Relaxed structures: P63mc Ru7B3(0001) on R-3m CdCl2(0001)

1 cell of Ru7B3(0001) on 4 of CdCl2(0001), with [2-1-10] along [1-210]; the film is strained by +3.0% and +3.0% in the plane and −2.4% along its normal. The learned potential PET-MAD placed the film on the substrate, for up to three pairs of terminations. DFT then relaxed up to 6 Å on each side of the interface, with the rest of the substrate held and the rest of the film rigid, and the same atoms of each slab alone.

The interface (15 B, 16 Cd, 32 Cl and 35 Ru atoms), relaxed in r2SCAN+rVV10:
98
Lattice="7.6803 0 0 -3.8401 6.6513 0 0 0 46.08" pbc="T T F"
Cl 1.917 1.107 6.729
Cl 5.757 1.107 6.729
Cl -0.003 4.432 6.729
Cl 3.837 4.432 6.729
Cd 1.918 3.325 8.172
Cd 5.758 3.325 8.172
Cd -0.002 6.651 8.172
Cd 3.838 6.651 8.172
Cl -0.003 2.217 9.608
Cl 3.838 2.217 9.608
Cl -1.923 5.542 9.608
Cl 1.918 5.542 9.608
Cl 0 0 12.57
Cl 3.84 0 12.57
Cl -1.92 3.326 12.57
Cl 1.92 3.326 12.57
Cd 0 2.217 14.009
Cd 3.84 2.217 14.009
Cd -1.92 5.543 14.009
Cd 1.92 5.543 14.009
Cl 1.92 1.109 15.448
Cl 5.76 1.109 15.448
Cl 0 4.434 15.448
Cl 3.84 4.434 15.448
Cl 0 2.217 18.362
Cl 3.84 2.217 18.362
Cl -1.92 5.543 18.362
Cl 1.92 5.543 18.362
Cd 1.92 1.109 19.801
Cd 5.76 1.109 19.801
Cd 0 4.434 19.801
Cd 3.84 4.434 19.801
Cl 0 0 21.241
Cl 3.84 0 21.241
Cl -1.92 3.326 21.241
Cl 1.92 3.326 21.241
Cl 1.887 1.076 24.133
Cl 5.79 1.077 24.134
Cl 3.839 4.457 24.132
Cl -0.002 4.421 24.166
Cd 3.839 0.023 25.552
Cd 1.951 3.293 25.55
Cd 5.726 3.293 25.552
Cd 3.839 6.637 25.591
Cl -0.001 2.229 27.041
Cl 3.839 2.203 27.02
Cl -1.897 5.515 27.043
Cl 1.896 5.514 27.042
Ru 0.001 2.789 29.429
Ru -1.41 5.232 29.43
Ru 1.411 5.231 29.429
Ru 3.843 6.633 29.846
B -1.758 3.401 30.405
B 1.76 3.401 30.408
B 0.002 6.449 30.406
Ru 2.329 1.326 30.516
Ru 5.354 1.326 30.515
Ru 3.842 3.946 30.515
Ru 0.001 4.417 31.545
Ru 0 1.77 31.697
Ru -2.292 5.74 31.698
Ru 2.293 5.741 31.697
Ru 3.841 0.52 32.602
Ru 2.387 3.041 32.602
Ru 5.296 3.039 32.602
B 1.678 0.952 32.774
B 6.003 0.951 32.774
B 3.842 4.697 32.776
Ru 3.841 6.634 33.941
Ru -0.001 2.748 33.993
Ru 1.447 5.248 33.993
Ru -1.442 5.254 33.994
Ru 2.395 1.373 34.799
Ru 5.281 1.361 34.8
Ru 3.85 3.862 34.801
B -1.664 3.462 35.112
B 1.663 3.45 35.11
B 0.008 6.34 35.111
Ru -0.001 1.699 36.274
Ru -0.001 4.418 36.29
Ru -2.349 5.777 36.274
Ru 2.356 5.773 36.273
Ru 3.841 0.523 37.089
Ru 2.392 3.038 37.09
Ru 5.291 3.035 37.09
B 1.663 0.944 37.332
B 6.018 0.939 37.329
B 3.845 4.717 37.332
Ru 3.843 6.636 38.516
Ru 0.001 2.675 38.652
Ru -1.505 5.287 38.654
Ru 1.511 5.286 38.654
Ru 2.403 1.365 39.185
Ru 5.285 1.365 39.184
Ru 3.842 3.864 39.185
B -1.771 3.391 39.367
B 1.777 3.392 39.367
B 0.005 6.464 39.367

The strained slab of P63mc Ru7B3(0001) alone (15 B and 35 Ru atoms), relaxed in r2SCAN+rVV10:
50
Lattice="7.6803 0 0 -3.8401 6.6513 0 0 0 23.04" pbc="T T F"
Ru 0 2.782 6.564
Ru -1.414 5.234 6.566
Ru 1.416 5.235 6.564
Ru 3.841 6.634 6.92
B -1.759 3.401 7.505
B 1.76 3.402 7.507
B 0.002 6.45 7.505
Ru 2.347 1.337 7.603
Ru 5.336 1.337 7.606
Ru 3.841 3.925 7.603
Ru 0 4.417 8.702
Ru 0.001 1.764 8.807
Ru -2.299 5.745 8.807
Ru 2.299 5.743 8.807
Ru 3.839 0.512 9.702
Ru 2.379 3.045 9.701
Ru 5.302 3.044 9.702
B 1.675 0.951 9.884
B 6.004 0.95 9.883
B 3.841 4.7 9.885
Ru 3.84 6.635 11.045
Ru -0.003 2.752 11.098
Ru 1.444 5.248 11.098
Ru -1.44 5.253 11.098
Ru 2.394 1.374 11.906
Ru 5.279 1.362 11.907
Ru 3.849 3.863 11.908
B -1.665 3.462 12.218
B 1.662 3.451 12.217
B 0.006 6.341 12.217
Ru -0.002 1.699 13.38
Ru -0.003 4.419 13.397
Ru -2.351 5.778 13.381
Ru 2.354 5.773 13.38
Ru 3.839 0.524 14.196
Ru 2.39 3.039 14.197
Ru 5.29 3.036 14.196
B 1.662 0.944 14.438
B 6.017 0.939 14.436
B 3.843 4.717 14.439
Ru 3.842 6.636 15.623
Ru 0 2.676 15.759
Ru -1.506 5.288 15.76
Ru 1.509 5.287 15.76
Ru 2.401 1.366 16.292
Ru 5.283 1.366 16.29
Ru 3.841 3.864 16.292
B -1.773 3.392 16.473
B 1.776 3.393 16.473
B 0.004 6.464 16.474

The interface (15 B, 16 Cd, 32 Cl and 35 Ru atoms), relaxed in r2SCAN+rVV10:
98
Lattice="7.6803 0 0 -3.8401 6.6513 0 0 0 46.08" pbc="T T F"
Cl 1.917 1.107 6.637
Cl 5.757 1.107 6.637
Cl -0.003 4.432 6.637
Cl 3.837 4.432 6.637
Cd 1.918 3.325 8.08
Cd 5.758 3.325 8.08
Cd -0.002 6.651 8.08
Cd 3.838 6.651 8.08
Cl -0.003 2.217 9.516
Cl 3.838 2.217 9.516
Cl -1.923 5.542 9.516
Cl 1.918 5.542 9.516
Cl 0 0 12.478
Cl 3.84 0 12.478
Cl -1.92 3.326 12.478
Cl 1.92 3.326 12.478
Cd 0 2.217 13.917
Cd 3.84 2.217 13.917
Cd -1.92 5.543 13.917
Cd 1.92 5.543 13.917
Cl 1.92 1.109 15.357
Cl 5.76 1.109 15.357
Cl 0 4.434 15.357
Cl 3.84 4.434 15.357
Cl 0 2.217 18.27
Cl 3.84 2.217 18.27
Cl -1.92 5.543 18.27
Cl 1.92 5.543 18.27
Cd 1.92 1.109 19.709
Cd 5.76 1.109 19.709
Cd 0 4.434 19.709
Cd 3.84 4.434 19.709
Cl 0 0 21.149
Cl 3.84 0 21.149
Cl -1.92 3.326 21.149
Cl 1.92 3.326 21.149
Cl 5.763 1.11 24.044
Cl -0.011 4.412 24.044
Cl 3.856 4.412 24.044
Cl 1.922 1.094 24.102
Cd 1.923 3.333 25.483
Cd 5.762 3.311 25.478
Cd 0.022 6.625 25.483
Cd 3.823 6.625 25.484
Cl 1.922 5.527 26.877
Cl -0.009 2.208 26.96
Cl 3.856 2.208 26.961
Cl -1.916 5.514 26.961
Ru -0.514 2.5 29.44
Ru 4.37 2.501 29.441
Ru -1.913 4.923 29.441
B 5.768 0.824 29.593
B 0.237 4.548 29.592
B 3.617 4.549 29.592
Ru 0.264 0.131 30.303
Ru 3.594 0.129 30.305
Ru 1.928 3.011 30.303
Ru 1.928 5.524 30.538
Ru 5.77 1.691 31.527
B 0.299 2.031 31.459
B 3.559 2.031 31.46
Ru -0.511 4.114 31.527
Ru 4.365 4.117 31.528
B -1.912 5.859 31.46
Ru 1.928 1.091 32.593
Ru 1.928 3.772 32.72
Ru 0.408 6.401 32.722
Ru 3.446 6.401 32.721
Ru -0.415 2.443 33.63
Ru 4.274 2.446 33.63
Ru -1.912 5.03 33.63
B 5.767 0.797 33.824
B 0.262 4.563 33.825
B 3.593 4.563 33.825
Ru 0.505 0.267 35.024
Ru 3.347 0.27 35.025
Ru 1.925 2.733 35.022
Ru 1.928 5.525 34.979
Ru 5.766 1.645 35.819
Ru -0.472 4.137 35.821
Ru 4.328 4.14 35.821
B 0.226 2.07 36.181
B 3.621 2.071 36.188
B -1.911 5.783 36.189
Ru 1.918 1.095 37.239
Ru 1.931 3.995 37.301
Ru 0.614 6.283 37.295
Ru 3.247 6.285 37.3
Ru -0.477 2.478 38.13
Ru 4.338 2.483 38.126
Ru -1.913 4.957 38.129
B 5.766 0.889 38.707
B 0.181 4.516 38.705
B 3.676 4.516 38.711
Ru 0.633 0.338 39.374
Ru 3.236 0.334 39.367
Ru 1.934 2.579 39.376
Ru 1.922 5.523 39.44

The strained slab of P63mc Ru7B3(0001) alone (15 B and 35 Ru atoms), relaxed in r2SCAN+rVV10:
50
Lattice="7.6803 0 0 -3.8401 6.6513 0 0 0 23.04" pbc="T T F"
B 5.77 0.811 6.612
Ru -0.554 2.522 6.572
Ru 4.411 2.522 6.573
B 0.25 4.553 6.612
B 3.607 4.555 6.611
Ru -1.911 4.875 6.573
Ru 0.261 0.125 7.289
Ru 3.598 0.126 7.29
Ru 1.93 3.015 7.289
Ru 1.928 5.524 7.606
B 0.309 2.024 8.512
B 3.551 2.026 8.514
B -1.912 5.867 8.515
Ru 5.77 1.634 8.614
Ru -0.463 4.14 8.614
Ru 4.321 4.142 8.613
Ru 1.93 1.089 9.649
Ru 1.93 3.744 9.747
Ru 0.388 6.412 9.748
Ru 3.471 6.412 9.748
Ru -0.424 2.447 10.671
Ru 4.282 2.448 10.672
Ru -1.911 5.02 10.672
B 5.769 0.78 10.871
B 0.277 4.568 10.873
B 3.582 4.569 10.872
Ru 1.93 5.523 12.025
Ru 0.507 0.265 12.07
Ru 3.349 0.268 12.071
Ru 1.926 2.731 12.068
Ru 5.768 1.643 12.865
Ru -0.471 4.135 12.867
Ru 4.33 4.138 12.867
B 0.227 2.068 13.227
B 3.623 2.069 13.234
B -1.91 5.781 13.235
Ru 1.919 1.093 14.286
Ru 1.932 3.993 14.348
Ru 0.615 6.281 14.341
Ru 3.249 6.282 14.347
Ru -0.475 2.476 15.176
Ru 4.34 2.481 15.172
Ru -1.911 4.955 15.175
B 5.767 0.887 15.753
B 0.182 4.514 15.751
B 3.677 4.514 15.757
Ru 0.634 0.336 16.42
Ru 3.237 0.332 16.413
Ru 1.936 2.577 16.422
Ru 1.924 5.521 16.486
